Relaxed structures from a DFT study of a vacancy of Se beside a vacancy of Se in the same plane in free-standing monolayer 1T-SnSe2

They can include metastable forms and reference structures, such as a clean host or a free molecule. Learned potentials proposed many of the starting structures, and made any amorphous part.

A slab (Se70Sn36), relaxed in HSE06:
106
Lattice="22.9362 0 0 -11.4681 19.8634 0 0 0 19" pbc="T T F"
Se 4.042 4.494 7.526
Se 2.088 7.877 7.528
Se -0.031 4.397 7.744
Se 5.873 7.807 7.744
Se 1.845 1.103 7.763
Se 5.737 1.112 7.774
Se 7.742 4.422 7.811
Se -1.947 7.67 7.766
Se 17.064 7.743 7.827
Se -3.858 11.021 7.845
Se 0.007 11.036 7.777
Se 3.876 11.117 7.813
Se 11.414 17.53 7.826
Se -7.676 17.635 7.842
Se 9.599 1.104 7.911
Se 13.399 7.713 7.938
Se 9.602 7.751 7.877
Se 11.474 11.04 7.898
Se 15.274 11.018 7.882
Se 7.689 11.064 7.878
Se 13.355 14.342 7.881
Se -5.727 14.351 7.887
Se -1.94 14.361 7.883
Se 1.932 14.384 7.913
Se 9.555 14.371 7.937
Se -3.825 17.625 7.882
Se 13.397 1.108 8.026
Se 11.53 4.386 7.956
Se 5.739 14.416 7.957
Se 0.004 17.66 7.951
Se 3.834 17.672 8.026
Se 15.365 4.37 8.088
Se 7.643 17.745 8.087
Se 17.264 1.141 8.18
Se 20.997 1.331 8.345
Se 19.295 4.281 8.348
Sn 2.123 3.485 8.887
Sn 0.255 6.718 8.89
Sn 3.935 6.688 9.21
Sn 3.814 0.025 9.319
Sn 5.802 3.319 9.29
Sn 18.895 6.705 9.313
Sn -1.895 9.914 9.322
Sn 1.951 9.989 9.293
Sn 11.43 19.635 9.311
Sn 7.691 6.639 9.381
Sn 5.771 9.965 9.382
Sn 17.175 9.959 9.428
Sn -3.824 13.238 9.442
Sn -0.009 13.243 9.429
Sn 13.388 16.518 9.426
Sn -5.74 16.557 9.44
Sn -3.828 19.857 9.427
Sn 9.574 3.305 9.464
Sn 11.464 6.623 9.505
Sn 9.571 9.941 9.462
Sn 13.371 9.936 9.472
Sn 7.644 13.24 9.505
Sn 11.466 13.235 9.471
Sn 15.286 13.241 9.461
Sn 3.826 13.263 9.466
Sn -1.922 16.548 9.479
Sn 1.896 16.55 9.533
Sn -0.012 19.854 9.533
Sn 13.366 3.296 9.591
Sn 15.225 6.601 9.56
Sn 9.505 16.509 9.558
Sn 5.714 16.551 9.591
Sn 3.806 19.855 9.651
Sn 17.18 3.285 9.808
Sn 7.611 19.859 9.807
Sn -1.883 3.327 10.178
Se 3.687 2.327 10.74
Se 1.876 5.497 10.652
Se 0.035 8.653 10.743
Se 5.709 5.511 10.849
Se -3.77 8.792 10.942
Se 3.804 8.812 10.85
Se -9.562 18.824 10.94
Se 7.573 2.243 10.967
Se 9.499 5.509 11.022
Se 7.631 8.821 10.975
Se 11.463 8.862 11.048
Se 15.313 8.852 11.034
Se -5.698 12.102 11.02
Se -1.922 12.052 10.964
Se 1.905 12.06 10.97
Se 5.697 12.096 11.023
Se 9.583 12.12 11.048
Se 13.364 12.132 11.037
Se -3.843 15.44 11.02
Se -0.037 15.427 11.048
Se -7.66 15.502 11.018
Se 11.499 15.459 11.032
Se -1.951 18.742 11.047
Se -5.816 18.796 10.961
Se 11.402 2.202 11.1
Se 13.349 5.525 11.132
Se 3.784 15.398 11.101
Se 7.636 15.423 11.132
Se 1.843 18.722 11.14
Se 15.186 2.219 11.246
Se 17.181 5.604 11.164
Se 5.691 18.665 11.245
Se 9.62 18.701 11.163
Se 18.916 2.095 11.474

A slab (Se70Sn36, charge -1, net moment 1 μB), relaxed in r2SCAN+rVV10:
106
Lattice="22.8928 0 0 -11.4464 19.8258 0 0 0 19" pbc="T T F"
Se 2.085 7.829 7.548
Se -0.02 4.347 7.637
Se 4.049 4.489 7.593
Se -1.98 7.632 7.719
Se 1.92 1.047 7.802
Se 17.014 7.743 7.815
Se 5.834 7.764 7.805
Se -3.867 11.003 7.844
Se 0.021 11.034 7.775
Se 3.863 11.08 7.842
Se 5.734 1.074 7.878
Se 7.706 4.411 7.892
Se 15.227 11.049 7.931
Se 7.685 11.079 7.949
Se -5.736 14.309 7.937
Se -1.916 14.316 7.9
Se 1.92 14.331 7.927
Se -3.812 17.594 7.929
Se 9.559 1.087 7.969
Se 13.358 1.096 8.05
Se 11.491 4.401 8.012
Se 9.58 7.737 7.951
Se 13.331 7.695 7.983
Se 11.435 11.059 7.989
Se 5.745 14.376 8.001
Se 13.316 14.378 8.025
Se -7.666 17.587 7.959
Se -0.003 17.625 7.971
Se 3.829 17.637 8.043
Se 15.296 4.373 8.081
Se 9.555 14.402 8.07
Se 7.635 17.682 8.149
Se 17.176 1.101 8.169
Se 20.828 1.261 8.229
Se 19.214 4.329 8.238
Se 11.414 17.769 8.207
Sn 2.096 3.396 8.895
Sn 0.212 6.644 8.869
Sn 3.895 6.635 9.262
Sn 18.849 6.681 9.269
Sn -1.888 9.877 9.32
Sn 1.935 9.939 9.314
Sn 5.769 3.284 9.393
Sn 5.75 9.94 9.445
Sn 17.139 9.939 9.448
Sn -0.003 13.204 9.446
Sn 3.778 0.006 9.468
Sn 9.544 3.296 9.55
Sn 7.657 6.62 9.467
Sn 9.546 9.937 9.548
Sn 13.336 9.931 9.544
Sn -7.64 13.236 9.541
Sn -3.815 13.204 9.473
Sn 3.825 13.23 9.505
Sn -5.734 16.526 9.523
Sn -1.916 16.51 9.513
Sn -3.821 19.811 9.5
Sn 13.341 3.287 9.63
Sn 11.431 6.614 9.575
Sn 15.192 6.587 9.581
Sn 7.637 13.246 9.586
Sn 11.442 13.254 9.615
Sn 1.901 16.514 9.558
Sn 5.72 16.535 9.643
Sn -9.544 16.56 9.642
Sn -0.011 19.811 9.578
Sn 9.527 16.571 9.737
Sn 3.802 19.818 9.671
Sn 19.072 0.016 9.816
Sn 17.162 3.267 9.777
Sn -0.017 0.093 9.857
Sn -1.836 3.27 9.976
Se 1.82 5.443 10.662
Se 0.031 8.606 10.756
Se 3.693 2.336 10.862
Se 5.665 5.508 10.939
Se -3.76 8.703 10.94
Se 3.763 8.75 10.903
Se -1.893 12.029 10.989
Se 1.88 12.025 11.001
Se 7.567 2.224 11.071
Se 9.496 5.522 11.116
Se 7.611 8.802 11.065
Se 11.433 8.821 11.135
Se 15.302 8.825 11.083
Se -5.679 12.057 11.071
Se 5.686 12.075 11.093
Se 13.374 12.111 11.144
Se -7.6 15.39 11.14
Se -3.804 15.385 11.08
Se -0.032 15.362 11.082
Se 3.779 15.364 11.15
Se -1.931 18.7 11.11
Se -5.727 18.768 11.065
Se 11.399 2.19 11.171
Se 13.319 5.525 11.185
Se 17.188 5.605 11.151
Se 9.533 12.097 11.16
Se 7.595 15.369 11.228
Se 11.477 15.414 11.241
Se 1.854 18.697 11.18
Se 15.166 2.219 11.271
Se -9.312 18.663 11.252
Se 5.653 18.675 11.278
Se 9.415 18.646 11.418
Se 18.906 2.149 11.452

A slab (Se70Sn36, charge -1, net moment 1 μB), relaxed in r2SCAN+rVV10:
106
Lattice="22.8928 0 0 -11.4464 19.8258 0 0 0 19" pbc="T T F"
Se 18.914 4.535 7.247
Se 21.017 0.89 7.251
Se 17.159 1.092 7.542
Se 15.153 4.448 7.63
Se 16.981 7.875 7.558
Se 11.494 17.373 7.567
Se 7.615 17.503 7.641
Se 13.324 1.117 7.783
Se 13.247 7.739 7.778
Se 15.224 11.044 7.816
Se 9.51 14.211 7.79
Se 13.359 14.27 7.821
Se 3.817 17.584 7.79
Se 1.995 1.145 7.917
Se 9.527 1.12 7.934
Se 11.365 4.4 7.878
Se -1.821 7.763 7.918
Se -3.775 11.038 7.886
Se 11.373 10.973 7.863
Se 5.68 14.248 7.892
Se -5.701 14.329 7.882
Se -1.867 14.331 7.908
Se 1.922 14.296 7.943
Se -7.591 17.642 7.887
Se -3.783 17.647 7.906
Se 0.018 17.63 7.887
Se 5.715 1.168 8.041
Se 9.405 7.677 7.989
Se 7.535 10.917 7.996
Se 0.057 10.972 8.048
Se 0.031 4.424 8.113
Se 7.503 4.398 8.111
Se 3.746 10.907 8.121
Se 5.559 7.616 8.238
Sn 20.807 3.2 8.348
Se 3.576 4.31 8.495
Se 1.706 7.55 8.5
Sn 18.914 6.841 8.914
Sn 11.566 19.566 8.918
Sn 17.164 3.339 9.017
Sn 7.659 19.802 9.024
Sn 15.212 6.644 9.226
Sn 9.546 16.459 9.24
Sn 15.284 0.012 9.295
Sn 13.353 3.312 9.342
Sn 11.459 0.009 9.45
Sn 13.319 9.915 9.395
Sn -5.743 9.998 9.369
Sn 11.432 13.184 9.402
Sn 15.26 13.215 9.442
Sn -9.474 16.46 9.375
Sn 5.731 16.515 9.355
Sn 7.63 0 9.54
Sn 9.522 3.3 9.545
Sn 11.407 6.606 9.461
Sn 9.494 9.886 9.528
Sn -3.801 13.237 9.46
Sn 0.001 13.214 9.547
Sn 7.61 13.182 9.474
Sn -5.698 16.522 9.459
Sn -1.893 16.529 9.476
Sn 1.924 16.526 9.456
Sn 3.818 0.013 9.558
Sn -1.893 9.906 9.56
Sn 3.805 13.203 9.558
Sn 7.575 6.58 9.695
Sn 5.672 9.876 9.702
Sn 5.675 3.274 9.801
Sn 1.859 9.884 9.81
Sn 3.724 6.554 10.009
Sn 1.765 3.207 10.26
Sn -0.153 6.529 10.262
Se 19.418 2.4 10.399
Se 17.363 5.492 10.61
Se 9.625 18.901 10.618
Se 15.442 2.287 10.79
Se 5.885 18.84 10.797
Se 13.477 5.5 10.918
Se -3.926 8.712 10.901
Se 15.276 8.774 10.886
Se 11.425 15.448 10.896
Se 7.687 15.529 10.932
Se -9.677 18.677 10.904
Se 11.564 2.212 11.019
Se 11.476 8.817 11.037
Se -5.746 12.1 11.023
Se 9.562 12.133 11.044
Se 13.326 12.096 10.994
Se -7.652 15.405 11.025
Se -3.81 15.422 11.045
Se 3.881 15.516 11.03
Se 1.985 18.77 10.975
Se 9.617 5.486 11.143
Se -1.983 12.151 11.086
Se 0.022 15.469 11.069
Se -5.726 18.641 11.083
Se -1.854 18.719 11.064
Se 7.737 2.164 11.189
Se 7.672 8.831 11.218
Se 1.926 12.225 11.199
Se 5.746 12.19 11.155
Se 4.047 1.938 11.418
Se 5.815 5.475 11.402
Se 3.836 8.901 11.408
Se -0.115 9.139 11.423
Se 2.015 5.566 11.753

A slab (Se70Sn36, charge -1, net moment 1 μB), relaxed in r2SCAN+rVV10:
106
Lattice="22.8928 0 0 -11.4464 19.8258 0 0 0 19" pbc="T T F"
Se 4.007 4.47 7.555
Se 2.06 7.845 7.556
Se -0.049 4.382 7.695
Se -1.957 7.653 7.749
Se 5.834 7.773 7.745
Se 1.83 1.081 7.758
Se 5.732 1.106 7.78
Se 7.705 4.406 7.811
Se 17.053 7.725 7.828
Se -3.86 11.004 7.841
Se 0.009 11.02 7.78
Se 3.851 11.081 7.815
Se 11.4 17.514 7.832
Se -7.667 17.596 7.845
Se 9.571 1.095 7.901
Se 11.506 4.381 7.942
Se 9.581 7.732 7.871
Se 13.366 7.692 7.923
Se 7.67 11.042 7.873
Se 11.443 11.015 7.891
Se 15.252 11.005 7.877
Se -5.726 14.319 7.883
Se -1.929 14.335 7.878
Se 1.919 14.348 7.905
Se 9.527 14.336 7.928
Se 13.338 14.317 7.88
Se 5.73 14.383 7.948
Se -3.812 17.599 7.878
Se -0.002 17.623 7.939
Se 13.376 1.106 8.005
Se 3.831 17.64 8.009
Se 17.219 1.129 8.138
Se 15.323 4.364 8.056
Se 7.625 17.7 8.064
Se 20.965 1.312 8.278
Se 19.246 4.276 8.264
Sn 2.076 3.456 8.929
Sn 0.216 6.682 8.931
Sn 3.904 6.66 9.235
Sn 3.806 0.023 9.349
Sn 5.774 3.306 9.313
Sn 18.887 6.684 9.325
Sn -1.898 9.893 9.347
Sn 1.933 9.956 9.316
Sn 11.415 19.617 9.331
Sn 7.665 6.621 9.393
Sn 5.749 9.936 9.396
Sn 17.146 9.937 9.439
Sn -0.011 13.213 9.439
Sn 13.362 16.489 9.443
Sn -3.823 19.82 9.437
Sn 9.552 3.299 9.471
Sn 11.442 6.608 9.505
Sn 9.547 9.918 9.466
Sn 13.345 9.914 9.477
Sn -3.817 13.211 9.452
Sn 3.815 13.231 9.476
Sn 7.626 13.213 9.51
Sn 11.441 13.209 9.48
Sn 15.256 13.215 9.472
Sn -5.73 16.526 9.454
Sn -1.918 16.516 9.484
Sn 1.894 16.517 9.535
Sn -0.01 19.818 9.532
Sn 13.347 3.291 9.581
Sn 15.208 6.59 9.552
Sn 5.706 16.522 9.587
Sn 9.493 16.483 9.559
Sn 3.805 19.821 9.639
Sn 19.053 0.008 9.78
Sn 17.164 3.283 9.773
Sn -1.857 3.343 10.073
Se 1.851 5.477 10.704
Se 3.693 2.315 10.793
Se 0.034 8.645 10.794
Se 5.684 5.497 10.884
Se 3.784 8.781 10.886
Se 7.554 2.232 10.993
Se 9.49 5.504 11.044
Se -3.784 8.783 10.977
Se 7.62 8.804 10.999
Se -1.913 12.045 10.995
Se 1.893 12.035 10.997
Se -5.701 12.081 11.043
Se 5.693 12.077 11.049
Se -3.828 15.413 11.044
Se -7.652 15.459 11.047
Se -9.55 18.776 10.98
Se -5.787 18.761 10.996
Se 11.395 2.202 11.113
Se 13.328 5.514 11.138
Se 11.432 8.836 11.064
Se 15.287 8.835 11.053
Se 9.552 12.092 11.067
Se 13.346 12.113 11.06
Se -0.039 15.394 11.067
Se 3.786 15.375 11.117
Se 7.62 15.393 11.145
Se 11.479 15.429 11.058
Se -1.949 18.706 11.066
Se 15.17 2.217 11.24
Se 17.17 5.588 11.173
Se 5.686 18.64 11.244
Se 1.852 18.695 11.15
Se 9.608 18.688 11.179
Se 18.916 2.111 11.445

A slab (Se70Sn36, charge -1, net moment 3 μB), relaxed in r2SCAN+rVV10:
106
Lattice="22.8928 0 0 -11.4464 19.8258 0 0 0 19" pbc="T T F"
Se 4 4.489 7.556
Se 2.073 7.828 7.556
Se -0.052 4.376 7.703
Se 1.815 1.071 7.762
Se 5.739 1.092 7.781
Se 7.714 4.417 7.814
Se -1.98 7.644 7.762
Se 17.043 7.713 7.812
Se 5.823 7.767 7.757
Se -3.845 11.003 7.841
Se -0.001 11.032 7.782
Se 3.866 11.081 7.815
Se 11.385 17.514 7.814
Se -7.656 17.604 7.841
Se 9.563 1.092 7.9
Se 11.496 4.398 7.945
Se 9.585 7.716 7.877
Se 13.351 7.688 7.93
Se 11.452 11.018 7.894
Se 15.235 11.018 7.878
Se 7.659 11.052 7.877
Se -5.736 14.312 7.886
Se -1.92 14.314 7.872
Se 1.911 14.344 7.9
Se 9.518 14.328 7.929
Se 13.344 14.295 7.878
Se 5.741 14.366 7.943
Se -3.825 17.615 7.872
Se 0.008 17.628 7.93
Se 13.386 1.096 8.005
Se 3.827 17.654 8.004
Se 17.214 1.127 8.14
Se 15.331 4.367 8.06
Se 7.633 17.704 8.06
Se 20.985 1.306 8.289
Se 19.25 4.304 8.282
Sn 2.079 3.456 8.932
Sn 0.218 6.682 8.932
Sn 3.905 6.66 9.244
Sn 3.809 0.021 9.35
Sn 5.777 3.307 9.319
Sn 18.866 6.696 9.308
Sn -1.893 9.897 9.349
Sn 1.937 9.958 9.32
Sn 11.416 19.6 9.31
Sn 7.666 6.621 9.403
Sn 5.751 9.937 9.403
Sn 17.141 9.943 9.439
Sn -0.008 13.216 9.436
Sn 13.366 16.482 9.44
Sn -3.821 19.819 9.435
Sn 9.55 3.298 9.473
Sn 11.437 6.608 9.512
Sn 9.547 9.918 9.474
Sn 13.342 9.914 9.482
Sn -3.815 13.212 9.453
Sn 3.816 13.23 9.473
Sn 7.626 13.21 9.511
Sn 11.441 13.207 9.481
Sn 15.256 13.214 9.472
Sn -5.728 16.525 9.452
Sn -1.919 16.515 9.478
Sn 1.892 16.516 9.527
Sn -0.012 19.815 9.528
Sn 13.341 3.289 9.584
Sn 15.2 6.592 9.552
Sn 5.704 16.519 9.583
Sn 9.493 16.476 9.553
Sn 3.802 19.818 9.639
Sn 19.05 0.005 9.781
Sn 17.159 3.278 9.779
Sn -1.847 3.347 10.086
Se 1.863 5.481 10.704
Se 3.681 2.303 10.797
Se 0.019 8.643 10.797
Se 5.677 5.509 10.894
Se 3.793 8.77 10.894
Se 7.566 2.211 10.998
Se -3.76 8.743 10.973
Se 7.609 8.799 11.011
Se -1.902 12.048 10.993
Se -5.707 12.101 11.048
Se 1.882 12.056 10.998
Se 5.704 12.082 11.05
Se -7.635 15.442 11.048
Se -3.839 15.407 11.044
Se -9.571 18.809 10.974
Se -5.778 18.763 10.993
Se 11.388 2.193 11.114
Se 9.5 5.508 11.051
Se 13.324 5.52 11.144
Se 11.447 8.82 11.075
Se 15.278 8.827 11.059
Se 9.546 12.112 11.074
Se 13.357 12.118 11.06
Se -0.028 15.38 11.063
Se 3.778 15.375 11.113
Se 7.626 15.388 11.143
Se 11.468 15.427 11.059
Se -1.956 18.72 11.063
Se 1.858 18.695 11.145
Se 15.172 2.196 11.243
Se 17.196 5.597 11.163
Se 5.672 18.65 11.243
Se 9.63 18.702 11.165
Se 18.919 2.113 11.444

A slab (Se70Sn36, charge -2), relaxed in r2SCAN+rVV10:
106
Lattice="22.8928 0 0 -11.4464 19.8258 0 0 0 19" pbc="T T F"
Se 0.078 4.24 7.606
Se 4.049 4.498 7.696
Se -2.032 7.796 7.691
Se 1.984 1.052 7.84
Se 16.972 7.786 7.769
Se 5.773 1.077 7.896
Se 7.711 4.409 7.925
Se 1.861 7.684 7.908
Se 5.743 7.759 7.937
Se -3.833 11.027 7.89
Se 0.027 11.03 7.873
Se 15.211 11.067 7.948
Se -1.889 14.325 7.925
Se -3.807 17.59 7.937
Se 9.576 1.1 7.961
Se 13.369 1.097 8.006
Se 11.484 4.407 7.993
Se 15.307 4.38 8.008
Se 9.541 7.736 7.986
Se 13.307 7.722 7.971
Se 3.818 11 7.973
Se 7.636 11.052 8.021
Se 11.424 11.055 8.019
Se -5.736 14.326 7.966
Se 1.92 14.329 7.964
Se 5.726 14.339 8.04
Se -7.641 17.574 7.986
Se 0.018 17.62 7.967
Se 3.831 17.624 8.025
Se 17.183 1.098 8.087
Se 20.84 1.188 8.11
Se 19.216 4.367 8.078
Se 9.547 14.395 8.1
Se 13.312 14.381 8.057
Se 7.643 17.654 8.133
Se 11.424 17.76 8.215
Sn 2.101 3.393 8.98
Sn 18.904 6.74 9.123
Sn 5.767 3.283 9.439
Sn -0.079 6.45 9.378
Sn 3.805 6.607 9.446
Sn -1.874 9.87 9.403
Sn 9.556 3.299 9.546
Sn 7.631 6.611 9.522
Sn 15.223 6.596 9.522
Sn 1.87 9.868 9.501
Sn -5.74 9.952 9.453
Sn -3.807 13.211 9.5
Sn 0.001 13.194 9.498
Sn -5.721 16.529 9.544
Sn -1.901 16.512 9.516
Sn -7.641 19.823 9.498
Sn -3.803 19.816 9.501
Sn 15.274 0.01 9.621
Sn 13.369 3.296 9.578
Sn 11.435 6.615 9.57
Sn 5.708 9.914 9.563
Sn 9.529 9.932 9.589
Sn 13.336 9.932 9.551
Sn -7.639 13.241 9.57
Sn 3.807 13.209 9.565
Sn 7.625 13.237 9.628
Sn 11.435 13.257 9.643
Sn 1.916 16.517 9.559
Sn 5.725 16.541 9.641
Sn 0.012 19.82 9.554
Sn -1.729 3.327 9.704
Sn 17.218 3.284 9.666
Sn -9.542 16.572 9.672
Sn 9.528 16.584 9.743
Sn -0.004 0.125 9.83
Sn 19.097 0.05 9.756
Se 3.732 2.27 10.916
Se 1.991 5.274 10.916
Se -3.801 8.692 10.937
Se 5.713 5.488 11.024
Se 17.258 5.607 11.031
Se -1.92 12.058 11.034
Se 7.613 2.219 11.084
Se 11.426 2.206 11.14
Se 9.536 5.506 11.125
Se 13.36 5.53 11.142
Se 3.782 8.747 11.083
Se 7.62 8.801 11.134
Se 11.449 8.819 11.146
Se 15.29 8.824 11.063
Se -0.035 8.872 11.055
Se -5.7 12.061 11.095
Se 1.893 12.074 11.083
Se -3.806 15.41 11.095
Se -0.013 15.394 11.098
Se -5.687 18.746 11.082
Se -1.903 18.712 11.1
Se 15.216 2.253 11.194
Se 5.693 12.081 11.164
Se 9.537 12.099 11.196
Se 13.364 12.101 11.16
Se -7.591 15.396 11.163
Se 3.787 15.403 11.165
Se 7.605 15.384 11.241
Se 1.883 18.716 11.152
Se 5.677 18.71 11.231
Se 18.924 2.187 11.346
Se 11.465 15.42 11.26
Se -9.308 18.661 11.274
Se 9.4 18.663 11.394

A slab (Se70Sn36, charge -2), relaxed in r2SCAN+rVV10:
106
Lattice="22.8928 0 0 -11.4464 19.8258 0 0 0 19" pbc="T T F"
Se 20.858 0.857 7.315
Se 18.879 4.549 7.347
Se 17.153 1.06 7.716
Se 16.958 7.889 7.657
Se 15.153 4.44 7.769
Se 7.609 17.481 7.819
Se 2.193 1.063 7.919
Se 13.338 1.107 7.928
Se -1.858 7.764 7.937
Se 13.243 7.751 7.914
Se 3.811 17.564 7.911
Se 11.391 4.408 8.015
Se -3.79 11.045 7.979
Se 11.377 11.024 8.022
Se 15.209 11.091 7.955
Se 5.678 14.24 8.009
Se -5.705 14.331 8.022
Se -1.871 14.324 8.019
Se 1.909 14.278 8.04
Se 9.534 14.29 8.003
Se 13.331 14.359 8.03
Se -3.77 17.631 8.042
Se 0.015 17.622 8.007
Se 11.486 17.662 8.003
Se 5.798 1.13 8.142
Se 9.57 1.111 8.065
Se -0.007 4.379 8.061
Se 9.437 7.693 8.105
Se 0.052 10.967 8.109
Se 7.559 10.955 8.114
Se -7.582 17.614 8.053
Se 7.557 4.399 8.192
Se 3.746 10.897 8.189
Se 5.594 7.63 8.288
Sn 20.773 3.136 8.386
Se 3.693 4.35 8.407
Se 1.704 7.541 8.497
Sn 18.904 6.827 8.966
Sn 17.177 3.315 9.158
Sn 7.698 19.771 9.212
Sn 15.216 6.644 9.348
Sn 3.844 19.823 9.427
Sn 0.115 0.152 9.493
Sn 13.371 3.309 9.489
Sn 13.318 9.942 9.533
Sn -5.75 10.009 9.473
Sn 5.738 16.511 9.491
Sn 9.562 16.551 9.514
Sn 11.473 0 9.583
Sn 11.416 6.614 9.589
Sn -1.897 9.884 9.613
Sn -3.807 13.234 9.576
Sn -0.003 13.193 9.634
Sn 3.803 13.187 9.648
Sn 7.611 13.203 9.612
Sn 11.431 13.244 9.6
Sn -7.65 13.266 9.593
Sn -5.705 16.53 9.618
Sn -1.892 16.52 9.596
Sn 1.926 16.513 9.559
Sn -9.531 16.58 9.613
Sn 3.845 0.001 9.652
Sn 9.541 3.296 9.672
Sn 9.503 9.907 9.655
Sn -3.79 19.824 9.673
Sn 5.698 3.262 9.837
Sn 7.581 6.58 9.774
Sn 1.855 9.847 9.849
Sn 5.669 9.864 9.78
Sn 1.805 3.101 9.962
Sn 3.714 6.51 10.006
Sn -0.144 6.469 10.249
Se 19.453 2.45 10.519
Se 17.381 5.511 10.705
Se 15.44 2.294 10.938
Se 5.818 18.839 10.939
Se 13.474 5.517 11.049
Se -3.917 8.689 10.964
Se 15.286 8.779 11.003
Se 9.347 18.741 11.01
Se -5.744 12.094 11.141
Se 3.86 15.485 11.138
Se 7.637 15.452 11.096
Se 1.974 18.754 11.1
Se 11.577 2.209 11.157
Se 11.478 8.812 11.165
Se -1.972 12.119 11.17
Se 9.544 12.125 11.196
Se 13.341 12.103 11.152
Se -7.65 15.412 11.192
Se -3.793 15.408 11.175
Se 0.022 15.437 11.17
Se 11.426 15.447 11.155
Se -9.508 18.709 11.209
Se -5.69 18.674 11.221
Se -1.839 18.713 11.193
Se 7.737 2.188 11.303
Se 9.62 5.505 11.254
Se 7.665 8.821 11.31
Se 5.717 12.146 11.254
Se 1.914 12.177 11.269
Se 4.011 2.008 11.434
Se 5.797 5.469 11.44
Se 3.811 8.824 11.442
Se -0.115 9.073 11.452
Se 1.983 5.457 11.685

A slab (Se70Sn36, charge -2, net moment 2 μB), relaxed in r2SCAN+rVV10:
106
Lattice="22.8928 0 0 -11.4464 19.8258 0 0 0 19" pbc="T T F"
Se 2.103 7.819 7.55
Se -0.013 4.337 7.618
Se 4.053 4.499 7.59
Se -1.983 7.642 7.716
Se 1.926 1.041 7.809
Se 17.016 7.731 7.809
Se 5.834 7.773 7.816
Se 0.014 11.04 7.789
Se 5.744 1.064 7.888
Se 7.721 4.413 7.893
Se -3.848 11.003 7.852
Se 3.883 11.077 7.859
Se 15.216 11.061 7.945
Se -1.906 14.304 7.915
Se 1.917 14.33 7.949
Se -3.819 17.597 7.943
Se 9.56 1.082 7.975
Se 11.486 4.409 8.009
Se 9.59 7.729 7.958
Se 13.326 7.703 7.987
Se 7.678 11.091 7.973
Se 11.447 11.066 8.009
Se -5.741 14.312 7.959
Se 5.755 14.364 8.03
Se -7.661 17.587 7.984
Se 0.011 17.621 7.983
Se 13.367 1.084 8.055
Se 15.308 4.369 8.076
Se 9.553 14.407 8.107
Se 13.317 14.374 8.055
Se 3.828 17.633 8.064
Se 17.176 1.093 8.18
Se 20.821 1.25 8.227
Se 19.218 4.328 8.231
Se 7.644 17.674 8.177
Se 11.411 17.778 8.246
Sn 2.104 3.395 8.885
Sn 0.215 6.64 8.864
Sn 3.9 6.636 9.266
Sn 18.855 6.682 9.259
Sn -1.883 9.875 9.331
Sn 1.938 9.936 9.331
Sn 5.778 3.285 9.398
Sn 3.782 0.008 9.486
Sn 7.663 6.62 9.474
Sn 5.754 9.939 9.466
Sn 17.142 9.942 9.456
Sn -3.812 13.201 9.49
Sn -0.001 13.2 9.467
Sn 3.825 13.223 9.532
Sn -5.73 16.526 9.546
Sn -1.914 16.505 9.53
Sn -3.816 19.81 9.511
Sn 9.55 3.295 9.551
Sn 13.344 3.285 9.627
Sn 11.434 6.613 9.578
Sn 15.197 6.588 9.575
Sn 9.549 9.936 9.568
Sn 13.339 9.93 9.557
Sn -7.638 13.236 9.565
Sn 7.639 13.243 9.62
Sn 11.443 13.252 9.647
Sn 1.901 16.509 9.579
Sn -0.009 19.807 9.586
Sn 5.718 16.529 9.672
Sn -9.542 16.564 9.677
Sn 3.802 19.815 9.684
Sn 19.073 0.013 9.831
Sn 17.166 3.266 9.776
Sn 9.53 16.573 9.775
Sn -0.011 0.114 9.888
Sn -1.824 3.267 9.955
Se 1.827 5.434 10.655
Se 0.018 8.603 10.768
Se 3.687 2.337 10.867
Se 5.662 5.514 10.946
Se -3.741 8.685 10.944
Se 3.777 8.736 10.919
Se -1.886 12.018 11.004
Se 1.872 12.03 11.026
Se 7.582 2.217 11.08
Se 9.508 5.518 11.12
Se 17.201 5.6 11.145
Se 7.601 8.797 11.085
Se 11.45 8.81 11.15
Se 15.296 8.818 11.092
Se -5.682 12.066 11.091
Se 5.694 12.066 11.121
Se -3.812 15.381 11.103
Se -0.023 15.351 11.104
Se -1.933 18.708 11.123
Se -5.717 18.771 11.081
Se 11.399 2.188 11.175
Se 13.324 5.528 11.184
Se 9.531 12.103 11.193
Se 13.382 12.105 11.167
Se -7.59 15.385 11.166
Se 3.769 15.364 11.177
Se 1.858 18.696 11.194
Se 15.175 2.214 11.276
Se 7.6 15.365 11.263
Se 11.475 15.414 11.279
Se -9.307 18.675 11.282
Se 5.648 18.682 11.298
Se 9.414 18.655 11.446
Se 18.92 2.16 11.45
